Relaxed point defects in Pt9Mg16 (F-43m)

Each is one defect in a periodic cell, named by the atoms that it adds and removes. Nearby atoms may have rearranged, and its site needn't be the most stable one. Unless it was free, the lattice is the bulk crystal's, which may come from another functional.

One Pt vacancy (Mg64Pt35), relaxed in r2SCAN:
99
Lattice="0 12.0783 0 -12.0783 0 0 0 0 12.0783" pbc="T T T"
Mg -9.663 0 0
Mg -2.415 0 0
Mg 0 2.415 0
Mg -6.039 3.485 0
Mg -8.594 6.039 0
Pt -6.039 6.039 0
Mg -3.485 6.039 0
Mg -6.039 8.594 0
Mg 0 9.663 0
Mg -3 3 0.615
Mg -9.078 9.078 0.615
Pt -4.899 1.152 1.152
Pt -1.152 4.899 1.152
Pt -10.926 7.179 1.152
Pt -7.179 10.926 1.152
Mg -7.574 1.502 1.502
Mg -10.576 4.504 1.502
Mg -1.502 7.574 1.502
Mg -4.504 10.576 1.502
Pt -10.221 1.857 1.857
Pt -7.937 4.141 1.893
Pt -4.141 7.937 1.893
Pt -1.857 10.221 1.857
Mg 0 0 2.415
Mg -6.039 6.039 2.552
Mg -3 0.615 3
Mg -5.448 3.018 3.018
Mg -0.615 3 3
Mg -3.018 5.448 3.018
Mg -9.061 6.63 3.018
Mg -11.464 9.078 3
Mg -6.63 9.061 3.018
Mg -9.078 11.464 3
Mg -6.039 0 3.485
Mg 0 6.039 3.485
Pt -7.937 1.893 4.141
Pt -10.185 4.141 4.141
Pt -1.893 7.937 4.141
Pt -4.141 10.185 4.141
Mg -10.576 1.502 4.504
Mg -7.556 4.522 4.522
Mg -4.522 7.556 4.522
Mg -1.502 10.576 4.504
Pt -1.152 1.152 4.899
Pt -4.89 4.89 4.89
Pt -7.189 7.189 4.89
Pt -10.926 10.926 4.899
Mg -3.018 3.018 5.448
Mg -9.061 9.061 5.448
Mg -8.594 0 6.039
Pt -6.039 0 6.039
Mg -3.485 0 6.039
Mg -6.039 2.552 6.039
Mg 0 3.485 6.039
Mg -9.527 6.039 6.039
Mg -2.552 6.039 6.039
Pt 0 6.039 6.039
Mg 0 8.594 6.039
Mg -6.039 9.527 6.039
Mg -9.061 3.018 6.63
Mg -3.018 9.061 6.63
Pt -10.926 1.152 7.179
Pt -7.189 4.89 7.189
Pt -4.89 7.189 7.189
Pt -1.152 10.926 7.179
Mg -1.502 1.502 7.574
Mg -4.522 4.522 7.556
Mg -7.556 7.556 7.556
Mg -10.576 10.576 7.574
Pt -4.141 1.893 7.937
Pt -1.893 4.141 7.937
Pt -10.185 7.937 7.937
Pt -7.937 10.185 7.937
Mg -6.039 0 8.594
Mg 0 6.039 8.594
Mg -9.078 0.615 9.078
Mg -11.464 3 9.078
Mg -6.63 3.018 9.061
Mg -9.061 5.448 9.061
Mg -3.018 6.63 9.061
Mg -5.448 9.061 9.061
Mg -0.615 9.078 9.078
Mg -3 11.464 9.078
Mg -6.039 6.039 9.527
Mg 0 0 9.663
Pt -1.857 1.857 10.221
Pt -4.141 4.141 10.185
Pt -7.937 7.937 10.185
Pt -10.221 10.221 10.221
Mg -4.504 1.502 10.576
Mg -1.502 4.504 10.576
Mg -10.576 7.574 10.576
Mg -7.574 10.576 10.576
Pt -7.179 1.152 10.926
Pt -10.926 4.899 10.926
Pt -1.152 7.179 10.926
Pt -4.899 10.926 10.926
Mg -9.078 3 11.464
Mg -3 9.078 11.464
